Relaxed surfaces of HfTi5N6 (C2/m)

Miller indices refer to the conventional cell with roughly a = 9.6 Å, b = 4.3 Å, c = 6.1 Å, beta = 108.4°. A slab's termination, or an adsorbate's site, needn't be the most stable one. Unless it was free, the lattice is the bulk crystal's, which may come from another functional.

A (010) slab (4 Hf, 24 N and 20 Ti atoms), relaxed in r2SCAN:
48
Lattice="6.0774 0 0 3.0151 9.1091 0 0 0 21.4401" pbc="T T F"
N 0 0 7.46
N 3.039 0 7.504
N 3.059 3.011 7.466
N 6.039 3.009 7.479
Hf 1.508 4.555 7.52
N 3.054 6.1 7.479
N 6.033 6.098 7.466
Ti 1.536 1.467 7.651
Ti 4.544 1.538 7.651
Ti 4.546 4.555 7.664
Ti 4.549 7.572 7.651
Ti 7.557 7.642 7.651
N 1.536 1.548 9.631
N 4.532 1.529 9.638
N 1.508 4.555 9.561
N 4.546 4.555 9.621
N 4.561 7.58 9.638
N 7.556 7.562 9.631
Hf 0 0 9.687
Ti 3.039 0 9.703
Ti 3.058 2.996 9.691
Ti 6.031 3.031 9.698
Ti 3.062 6.078 9.698
Ti 6.035 6.113 9.691
Ti 1.554 1.524 11.743
Ti 4.527 1.558 11.75
Ti 4.546 4.555 11.737
Ti 4.565 7.551 11.75
Ti 7.538 7.585 11.743
N 3.039 0 11.819
N 3.053 3.026 11.802
N 6.049 3.007 11.81
Hf 1.508 4.555 11.753
N 3.044 6.102 11.81
N 6.039 6.083 11.802
N 0 0 11.879
Ti 3.039 0 13.776
Ti 3.041 3.017 13.789
Ti 6.049 3.087 13.789
Ti 3.044 6.022 13.789
Ti 6.051 6.092 13.789
Hf 0 0 13.92
N 4.546 4.555 13.936
N 1.546 1.546 13.961
N 4.526 1.544 13.974
N 1.508 4.555 13.98
N 4.567 7.565 13.974
N 7.546 7.564 13.961

A (010) slab with H added as an adsorbate (1 H, 4 Hf, 24 N and 20 Ti atoms), relaxed in r2SCAN with the first 24 atoms held:
49
Lattice="6.0774 0 0 3.0151 9.1091 0 0 0 21.4401" pbc="T T F"
N 0 0 6.21
N 3.059 3.011 6.216
N 6.039 3.009 6.229
N 3.054 6.1 6.229
N 6.033 6.098 6.216
N 3.039 0 6.254
Hf 1.508 4.555 6.27
Ti 1.536 1.467 6.401
Ti 4.544 1.538 6.401
Ti 4.546 4.555 6.414
Ti 4.549 7.572 6.401
Ti 7.557 7.642 6.401
N 1.508 4.555 8.311
Hf 0 0 8.437
N 1.536 1.548 8.381
N 4.532 1.529 8.388
Ti 3.058 2.996 8.441
Ti 6.031 3.031 8.448
N 4.546 4.555 8.371
Ti 3.062 6.078 8.448
Ti 6.035 6.113 8.441
N 4.561 7.58 8.388
N 7.556 7.562 8.381
Ti 3.039 0 8.453
Ti 1.512 1.478 10.516
Ti 4.551 1.532 10.519
Hf 1.507 4.555 10.501
Ti 4.546 4.555 10.477
Ti 4.542 7.577 10.519
Ti 7.581 7.632 10.517
N 0 0 10.622
N 3.039 0 10.574
N 3.047 3.009 10.562
N 6.049 3.01 10.563
N 3.043 6.1 10.563
N 6.046 6.101 10.562
Ti 3.038 0 12.537
Ti 3.039 3.031 12.537
Ti 6.049 3.081 12.544
Ti 3.043 6.029 12.544
Ti 6.053 6.079 12.537
N 1.549 1.545 12.678
N 4.521 1.543 12.691
N 1.507 4.555 12.726
N 4.546 4.555 12.675
N 4.572 7.566 12.691
N 7.544 7.565 12.678
Hf 0 0 12.942
H 6.076 0 14.836

A (010) slab with H added as an adsorbate (1 H, 4 Hf, 24 N and 20 Ti atoms), relaxed in r2SCAN with the first 24 atoms held:
49
Lattice="6.0774 0 0 3.0151 9.1091 0 0 0 21.4401" pbc="T T F"
N 0 0 6.21
N 3.059 3.011 6.216
N 6.039 3.009 6.229
N 3.054 6.1 6.229
N 6.033 6.098 6.216
N 3.039 0 6.254
Hf 1.508 4.555 6.27
Ti 1.536 1.467 6.401
Ti 4.544 1.538 6.401
Ti 4.546 4.555 6.414
Ti 4.549 7.572 6.401
Ti 7.557 7.642 6.401
N 1.508 4.555 8.311
Hf 0 0 8.437
N 1.536 1.548 8.381
N 4.532 1.529 8.388
Ti 3.058 2.996 8.441
Ti 6.031 3.031 8.448
N 4.546 4.555 8.371
Ti 3.062 6.078 8.448
Ti 6.035 6.113 8.441
N 4.561 7.58 8.388
N 7.556 7.562 8.381
Ti 3.039 0 8.453
Ti 1.553 1.516 10.493
Ti 4.527 1.559 10.502
Hf 1.526 4.572 10.513
Ti 4.529 4.578 10.491
Ti 4.551 7.526 10.506
Ti 7.559 7.568 10.503
N 3.051 3.025 10.562
N 6.051 3.016 10.562
N 3.042 6.1 10.566
N 6.043 6.083 10.565
N 3.017 9.108 10.633
N 6.057 9.1 10.568
Ti 3.037 0.005 12.516
Ti 6.053 3.078 12.537
Ti 3.042 3.011 12.551
Ti 6.051 6.096 12.561
N 1.546 1.536 12.707
N 4.527 1.535 12.722
N 4.553 4.541 12.673
N 7.576 4.537 12.723
N 4.587 7.576 12.685
N 7.525 7.575 12.667
Hf 3.015 9.092 12.681
Ti 3.044 5.985 12.767
H 3.04 6.139 14.518

A (010) slab with OH added as an adsorbate (1 H, 4 Hf, 24 N, 1 O and 20 Ti atoms), relaxed in r2SCAN with the first 24 atoms held:
50
Lattice="6.0774 0 0 3.0151 9.1091 0 0 0 21.4401" pbc="T T F"
N 0 0 6.21
N 3.059 3.011 6.216
N 6.039 3.009 6.229
N 3.054 6.1 6.229
N 6.033 6.098 6.216
N 3.039 0 6.254
Hf 1.508 4.555 6.27
Ti 1.536 1.467 6.401
Ti 4.544 1.538 6.401
Ti 4.546 4.555 6.414
Ti 4.549 7.572 6.401
Ti 7.557 7.642 6.401
N 1.508 4.555 8.311
Hf 0 0 8.437
N 1.536 1.548 8.381
N 4.532 1.529 8.388
Ti 3.058 2.996 8.441
Ti 6.031 3.031 8.448
N 4.546 4.555 8.371
Ti 3.062 6.078 8.448
Ti 6.035 6.113 8.441
N 4.561 7.58 8.388
N 7.556 7.562 8.381
Ti 3.039 0 8.453
Ti 1.508 1.478 10.51
Ti 4.554 1.532 10.513
Hf 1.508 4.555 10.497
Ti 4.546 4.555 10.475
Ti 4.54 7.577 10.512
Ti 7.585 7.631 10.511
N 0 0 10.646
N 3.039 0 10.566
N 3.047 3.007 10.561
N 6.05 3.01 10.558
N 3.044 6.099 10.558
N 6.046 6.102 10.561
Ti 3.039 0 12.518
Ti 3.038 3.033 12.53
Ti 6.05 3.079 12.532
Ti 3.045 6.03 12.532
Ti 6.055 6.077 12.53
N 1.552 1.544 12.669
N 4.518 1.544 12.682
N 1.508 4.555 12.728
N 4.547 4.555 12.677
N 4.576 7.566 12.682
N 7.542 7.564 12.67
Hf 0.001 0 13.017
O 3.021 9.107 14.966
H 5.682 0.004 15.829

A (010) slab with OH added as an adsorbate (1 H, 4 Hf, 24 N, 1 O and 20 Ti atoms), relaxed in r2SCAN with the first 24 atoms held:
50
Lattice="6.0774 0 0 3.0151 9.1091 0 0 0 21.4401" pbc="T T F"
N 0 0 6.21
N 3.059 3.011 6.216
N 6.039 3.009 6.229
N 3.054 6.1 6.229
N 6.033 6.098 6.216
N 3.039 0 6.254
Hf 1.508 4.555 6.27
Ti 1.536 1.467 6.401
Ti 4.544 1.538 6.401
Ti 4.546 4.555 6.414
Ti 4.549 7.572 6.401
Ti 7.557 7.642 6.401
N 1.508 4.555 8.311
Hf 0 0 8.437
N 1.536 1.548 8.381
N 4.532 1.529 8.388
Ti 3.058 2.996 8.441
Ti 6.031 3.031 8.448
N 4.546 4.555 8.371
Ti 3.062 6.078 8.448
Ti 6.035 6.113 8.441
N 4.561 7.58 8.388
N 7.556 7.562 8.381
Ti 3.039 0 8.453
Ti 1.551 1.518 10.489
Ti 4.529 1.559 10.502
Hf 1.532 4.578 10.515
Ti 4.534 4.572 10.477
Ti 4.543 7.523 10.497
Ti 7.558 7.573 10.488
N 3.051 3.025 10.556
N 6.054 3.018 10.561
N 3.042 6.1 10.605
N 6.043 6.083 10.559
N 3.016 9.108 10.628
N 6.053 9.1 10.569
Ti 3.033 0.01 12.512
Ti 3.049 3.011 12.538
Ti 6.053 3.067 12.529
Ti 6.042 6.104 12.543
N 4.558 4.531 12.645
N 1.544 1.534 12.706
N 4.527 1.534 12.725
N 7.575 4.533 12.73
N 4.584 7.575 12.691
N 7.516 7.577 12.655
Hf 3.012 9.085 12.671
Ti 3.045 5.977 12.871
O 3.066 6.116 14.734
H 2.403 5.676 15.27

A (010) slab (4 Hf, 24 N and 20 Ti atoms), relaxed in HSE06+D4 with the first 24 atoms held:
48
Lattice="6.0774 0 0 3.0151 9.1091 0 0 0 21.4401" pbc="T T F"
N 0 0 6.21
N 3.059 3.011 6.216
N 6.039 3.009 6.229
N 3.054 6.1 6.229
N 6.033 6.098 6.216
N 3.039 0 6.254
Hf 1.508 4.555 6.27
Ti 1.536 1.467 6.401
Ti 4.544 1.538 6.401
Ti 4.546 4.555 6.414
Ti 4.549 7.572 6.401
Ti 7.557 7.642 6.401
N 1.508 4.555 8.311
Hf 0 0 8.437
N 1.536 1.548 8.381
N 4.532 1.529 8.388
Ti 3.058 2.996 8.441
Ti 6.031 3.031 8.448
N 4.546 4.555 8.371
Ti 3.062 6.078 8.448
Ti 6.035 6.113 8.441
N 4.561 7.58 8.388
N 7.556 7.562 8.381
Ti 3.039 0 8.453
Ti 1.541 1.527 10.417
Ti 4.531 1.56 10.441
Ti 4.546 4.555 10.416
Ti 4.562 7.549 10.441
Ti 7.551 7.582 10.417
N 3.039 0 10.547
N 3.053 3.019 10.525
N 6.043 3.009 10.529
Hf 1.508 4.555 10.455
N 3.049 6.1 10.529
N 6.04 6.09 10.525
N 0 0 10.599
Ti 3.039 0 12.445
Ti 3.042 3.014 12.461
Ti 6.037 3.107 12.46
Ti 3.055 6.002 12.46
Ti 6.051 6.095 12.461
Hf 0 0 12.617
N 1.555 1.543 12.642
N 4.546 4.555 12.624
N 7.537 7.566 12.642
N 4.519 1.544 12.657
N 1.508 4.555 12.677
N 4.574 7.565 12.657

A (010) slab with H added as an adsorbate (1 H, 4 Hf, 24 N and 20 Ti atoms), relaxed in HSE06+D4 with the first 24 atoms held:
49
Lattice="6.0774 0 0 3.0151 9.1091 0 0 0 21.4401" pbc="T T F"
N 0 0 6.21
N 3.059 3.011 6.216
N 6.039 3.009 6.229
N 3.054 6.1 6.229
N 6.033 6.098 6.216
N 3.039 0 6.254
Hf 1.508 4.555 6.27
Ti 1.536 1.467 6.401
Ti 4.544 1.538 6.401
Ti 4.546 4.555 6.414
Ti 4.549 7.572 6.401
Ti 7.557 7.642 6.401
N 1.508 4.555 8.311
Hf 0 0 8.437
N 1.536 1.548 8.381
N 4.532 1.529 8.388
Ti 3.058 2.996 8.441
Ti 6.031 3.031 8.448
N 4.546 4.555 8.371
Ti 3.062 6.078 8.448
Ti 6.035 6.113 8.441
N 4.561 7.58 8.388
N 7.556 7.562 8.381
Ti 3.039 0 8.453
Ti 1.502 1.486 10.439
Ti 4.546 4.555 10.407
Ti 7.591 7.624 10.44
N 3.039 0 10.539
Ti 4.56 1.527 10.456
N 3.053 3.005 10.533
N 6.041 3.014 10.527
Hf 1.507 4.555 10.452
N 3.052 6.095 10.527
N 6.039 6.105 10.533
Ti 4.533 7.582 10.456
N 0 0 10.597
Ti 3.038 0 12.447
Ti 3.038 3.027 12.461
Ti 6.038 3.097 12.461
Ti 3.055 6.013 12.461
Ti 6.054 6.083 12.461
N 1.559 1.543 12.605
N 4.51 1.544 12.619
N 4.546 4.555 12.606
N 4.583 7.565 12.619
N 7.533 7.568 12.605
N 1.507 4.555 12.672
Hf 0 0 12.87
H 6.076 0 14.771

A (010) slab with OH added as an adsorbate (1 H, 4 Hf, 24 N, 1 O and 20 Ti atoms), relaxed in HSE06+D4 with the first 24 atoms held:
50
Lattice="6.0774 0 0 3.0151 9.1091 0 0 0 21.4401" pbc="T T F"
N 0 0 6.21
N 3.059 3.011 6.216
N 6.039 3.009 6.229
N 3.054 6.1 6.229
N 6.033 6.098 6.216
N 3.039 0 6.254
Hf 1.508 4.555 6.27
Ti 1.536 1.467 6.401
Ti 4.544 1.538 6.401
Ti 4.546 4.555 6.414
Ti 4.549 7.572 6.401
Ti 7.557 7.642 6.401
N 1.508 4.555 8.311
Hf 0 0 8.437
N 1.536 1.548 8.381
N 4.532 1.529 8.388
Ti 3.058 2.996 8.441
Ti 6.031 3.031 8.448
N 4.546 4.555 8.371
Ti 3.062 6.078 8.448
Ti 6.035 6.113 8.441
N 4.561 7.58 8.388
N 7.556 7.562 8.381
Ti 3.039 0 8.453
Ti 1.498 1.487 10.44
Hf 1.508 4.555 10.449
Ti 4.546 4.555 10.409
Ti 7.595 7.622 10.441
N 3.039 0 10.53
Ti 4.56 1.532 10.453
N 3.052 3.004 10.532
N 6.042 3.014 10.523
N 3.051 6.095 10.523
N 6.041 6.105 10.532
Ti 4.533 7.578 10.452
N 0 0 10.621
Ti 3.041 0 12.432
Ti 3.041 3.026 12.457
Ti 6.041 3.094 12.453
Ti 3.052 6.015 12.453
Ti 6.052 6.083 12.457
N 1.563 1.546 12.598
N 4.507 1.548 12.61
N 4.547 4.555 12.61
N 4.587 7.563 12.611
N 7.53 7.562 12.598
N 1.508 4.555 12.671
Hf 0.002 0 12.931
O 9.088 9.108 14.874
H 8.827 9.083 15.785
